Relaxed point defects in HfZr5N5 (C2/m)

Each is one defect in a periodic cell, named by the atoms that it adds and removes. Nearby atoms may have rearranged, and its site needn't be the most stable one. Unless it was free, the lattice is the bulk crystal's, which may come from another functional.

One Zr vacancy (Hf6N30Zr29), relaxed in r2SCAN:
65
Lattice="-3.0651 6.8862 -6.1137 -6.1301 0 -12.2274 -10.2545 0 0.0009" pbc="T T T"
Zr -18.331 4.642 -16.316
Zr -15.354 4.594 -15.284
Zr -12.376 4.642 -14.251
N -12.254 2.32 -14.219
N -7.148 4.602 -14.228
Zr -14.302 2.284 -13.22
N -9.236 2.316 -13.213
N -14.366 4.584 -13.218
Zr -9.175 4.641 -13.2
Hf -6.153 0 -12.176
Hf -11.251 2.3 -12.23
N -6.134 2.282 -12.215
N -11.254 4.604 -12.239
Hf -6.137 4.586 -12.224
Zr -13.288 0 -11.265
N -8.177 0 -11.296
Zr -8.213 2.245 -11.254
N -13.276 2.302 -11.235
Zr -13.34 4.602 -11.234
N -8.152 4.57 -11.241
N -15.338 0 -10.247
Zr -10.08 0 -10.177
Zr -15.266 2.245 -10.202
N -10.239 2.284 -10.227
Zr -10.152 4.593 -10.191
N -5.133 4.566 -10.236
Zr -12.288 2.292 -9.17
Zr -7.161 4.541 -9.17
Zr -4.242 0 -8.164
N -9.239 0 -8.093
Zr -9.311 2.245 -8.138
N -4.083 2.284 -8.114
N -9.189 4.566 -8.105
Zr -4.171 4.593 -8.15
Zr -11.289 0 -7.075
Zr -6.11 2.245 -7.087
N -11.301 2.302 -7.105
Zr -11.237 4.602 -7.106
N -6.171 4.57 -7.099
N -6.146 0 -7.044
Hf -8.169 0 -6.165
N -3.094 0 -6.106
N -8.188 2.282 -6.126
Hf -3.072 2.3 -6.111
Hf -8.186 4.586 -6.116
N -3.069 4.604 -6.101
N -10.213 0 -5.133
Zr -10.275 2.284 -5.12
N -5.087 2.316 -5.128
N -10.211 4.584 -5.121
Zr -5.148 4.641 -5.14
Zr -5.12 0 -5.044
Zr -12.224 0 -4.072
N -7.193 0 -4.126
Zr -7.087 2.294 -4.077
N -2.068 2.32 -4.122
N -7.174 4.602 -4.113
Zr -9.223 0 -3.056
Zr -4.096 2.345 -3.057
Zr -6.223 0 -2.041
N -0.999 0 -1.987
Zr -1.106 2.294 -2.036
Zr -3.073 0 -1.07
N -8.234 0 -0.98
N -5.098 0 -0.007

One N vacancy (Hf6N29Zr30), relaxed in r2SCAN:
65
Lattice="-3.0651 6.8862 -6.1137 -6.1301 0 -12.2274 -10.2545 0 0.0009" pbc="T T T"
N -11.22 6.878 -17.346
Zr -18.342 4.591 -16.294
N -8.195 6.874 -16.337
Zr -15.36 4.56 -15.261
Zr -12.371 4.591 -14.258
N -12.244 2.295 -14.219
N -17.385 4.603 -14.23
N -12.243 6.878 -14.217
Zr -14.276 2.295 -13.245
N -9.261 2.295 -13.22
N -14.36 4.599 -13.221
Zr -9.155 4.574 -13.205
Zr -14.306 6.883 -13.222
N -9.243 6.879 -13.215
Hf -11.257 2.295 -12.227
N -11.257 4.595 -12.227
Hf -6.13 4.651 -12.227
Hf -11.257 6.885 -12.227
Zr -13.36 0.017 -11.249
N -13.253 2.295 -11.234
Zr -8.239 2.295 -11.209
Zr -13.36 4.574 -11.249
N -8.154 4.599 -11.233
N -13.272 6.879 -11.238
Zr -8.209 6.883 -11.231
Zr -10.143 0 -10.195
Zr -15.269 2.295 -10.151
N -10.271 2.295 -10.235
Zr -10.143 4.591 -10.195
N -5.13 4.603 -10.224
N -10.271 6.878 -10.237
Zr -7.154 0.031 -9.193
Zr -12.29 2.295 -9.173
Zr -7.154 4.56 -9.193
Zr -4.173 -0.001 -8.16
Zr -4.173 4.591 -8.16
N -14.306 2.295 -8.097
Zr -9.291 2.295 -8.139
N -9.178 4.599 -8.104
N -14.32 6.874 -8.116
N -11.306 2.295 -7.107
Zr -6.113 2.295 -7.094
Zr -11.241 4.594 -7.109
N -6.178 4.598 -7.102
N -11.295 6.878 -7.108
N -3.065 0.006 -6.114
N -8.192 2.295 -6.113
Hf -3.065 2.295 -6.114
Hf -8.192 4.592 -6.113
N -3.065 4.585 -6.114
Hf -3.065 6.826 -6.114
N -8.192 6.882 -6.113
Zr -10.271 2.295 -5.132
N -5.078 2.295 -5.12
N -10.207 4.598 -5.125
Zr -5.144 4.594 -5.118
Zr -12.212 -0.001 -4.067
Zr -7.094 2.295 -4.087
N -2.078 2.295 -4.129
N -7.206 4.599 -4.123
Zr -4.094 2.295 -3.053
Zr -9.23 0.031 -3.033
Zr -1.116 2.295 -2.075
Zr -6.241 0 -2.031
Zr -3.025 0.017 -0.978
